Relaxed structures: Ge0.875Sn0.125/Si0.28125Ge0.71875 on Si0.5Ge0.5(001)

Each layer is strained to the substrate's lattice, and an alloy is one quasirandom cell.

A superlattice of the two layers (Ge76Si15Sn5), relaxed in r2SCAN:
96
Lattice="7.8362 0 0 0 7.8362 0 0 0 34.649" pbc="T T T"
Ge 7.822 3.964 0.708
Ge 0 7.782 0.736
Ge 3.924 0.006 0.807
Ge 3.934 3.906 0.751
Ge 1.942 3.948 2.136
Ge 5.897 3.924 2.205
Ge 1.938 7.801 2.207
Ge 5.905 7.82 2.223
Ge 1.868 1.988 3.531
Ge 5.976 1.958 3.631
Ge 1.975 5.839 3.662
Ge 5.869 5.867 3.696
Ge 0.055 1.983 5.113
Sn 3.873 1.975 5.108
Ge 0.023 5.848 5.103
Ge 3.902 5.838 5.165
Ge 0.104 7.822 6.501
Ge 0.029 3.929 6.601
Ge 3.793 7.757 6.623
Ge 3.906 3.971 6.724
Sn 5.904 0.05 8.045
Ge 1.929 3.95 8.147
Ge 5.923 3.898 8.067
Ge 1.91 7.791 8.133
Ge 1.881 1.952 9.536
Ge 5.978 2.058 9.612
Ge 1.937 5.872 9.664
Sn 5.872 5.811 9.761
Ge 0.031 1.978 11.121
Sn 3.909 1.981 11.127
Ge 0.106 5.864 11.228
Ge 3.792 5.852 11.252
Ge 0.023 0.008 12.601
Ge 0.049 3.913 12.634
Ge 3.896 7.778 12.7
Ge 3.869 3.971 12.763
Ge 5.919 3.953 14.089
Ge 1.93 7.833 14.116
Ge 5.906 7.795 14.07
Ge 1.913 3.922 14.182
Ge 1.876 1.938 15.549
Ge 5.957 1.947 15.462
Ge 1.932 5.897 15.606
Ge 5.903 5.884 15.594
Ge 7.811 1.914 17.026
Sn 3.942 1.971 17.049
Ge 3.916 5.868 17.037
Ge 0 5.92 17.073
Ge 7.83 3.907 18.438
Si 7.829 0.011 18.495
Si 3.921 4.016 18.527
Ge 3.921 7.746 18.579
Si 1.914 0.012 19.893
Ge 1.962 3.912 19.889
Ge 5.873 3.948 19.891
Si 5.92 7.817 19.888
Si 1.959 1.936 21.259
Ge 5.873 1.93 21.271
Ge 1.902 5.907 21.304
Ge 5.933 5.915 21.33
Ge 3.884 1.943 22.686
Ge 0.031 1.952 22.684
Si 0.009 5.888 22.745
Ge 3.91 5.896 22.693
Ge 0.006 3.939 24.107
Ge 3.912 3.923 24.114
Ge 0.033 7.818 24.144
Ge 3.884 7.833 24.152
Ge 1.954 3.931 25.556
Ge 5.882 3.928 25.55
Si 1.961 7.826 25.558
Ge 5.874 7.829 25.552
Ge 1.959 1.93 26.941
Ge 5.879 1.956 26.968
Ge 1.96 5.91 26.994
Ge 5.877 5.882 27.02
Ge 0.008 1.921 28.391
Ge 3.911 1.974 28.39
Si 0.012 5.914 28.397
Si 3.907 5.866 28.397
Ge 0.015 3.942 29.753
Si 3.905 3.943 29.753
Si 0.008 7.813 29.801
Ge 3.912 7.811 29.805
Ge 5.851 3.927 31.141
Si 5.904 7.826 31.144
Si 1.934 0.012 31.181
Ge 1.988 3.901 31.186
Ge 5.881 1.927 32.54
Si 1.958 1.928 32.557
Ge 1.945 5.905 32.588
Ge 5.895 5.908 32.563
Ge 0.022 1.949 33.971
Ge 3.899 1.934 33.967
Ge 3.932 5.896 34.006
Si 7.827 5.88 33.955
